Relaxed crystal structures

YOBr (P4/nmm), relaxed in r2SCAN+D4:
{"group": "P4/nmm", "origin": 2, "cell": {"a": 3.833, "c": 8.363}, "sites": [["Y", "2c", 0.25, 0.25, 0.1346], ["O", "2a", 0.75, 0.25, 0], ["Br", "2c", 0.25, 0.25, 0.6692]]}

YOCl (R-3m), relaxed in r2SCAN+D4:
{"group": "R-3m", "cell": {"a": 3.787, "c": 28.12}, "sites": [["Y", "6c", 0, 0, 0.116], ["O", "6c", 0, 0, 0.1968], ["Cl", "6c", 0, 0, 0.3878]]}

LuOCl (Pmmn), relaxed in r2SCAN+D4:
{"group": "Pmmn", "origin": 2, "cell": {"a": 4.098, "b": 3.655, "c": 8.348}, "sites": [["Lu", "2b", 0.25, 0.75, 0.1223], ["O", "2a", 0.25, 0.25, 0.9662], ["Cl", "2a", 0.25, 0.25, 0.3453]]}

AlOF (Pmmn), relaxed in r2SCAN+D4:
{"group": "Pmmn", "origin": 2, "cell": {"a": 3.638, "b": 2.838, "c": 5.692}, "sites": [["Al", "2b", 0.25, 0.75, 0.1467], ["O", "2a", 0.25, 0.25, 0.9129], ["F", "2a", 0.25, 0.25, 0.3491]]}

AlOCl (Pmmn), relaxed in r2SCAN+D4:
{"group": "Pmmn", "origin": 2, "cell": {"a": 3.612, "b": 3.141, "c": 7.846}, "sites": [["Al", "2b", 0.25, 0.75, 0.1047], ["O", "2a", 0.25, 0.25, 0.9508], ["Cl", "2a", 0.25, 0.25, 0.3177]]}
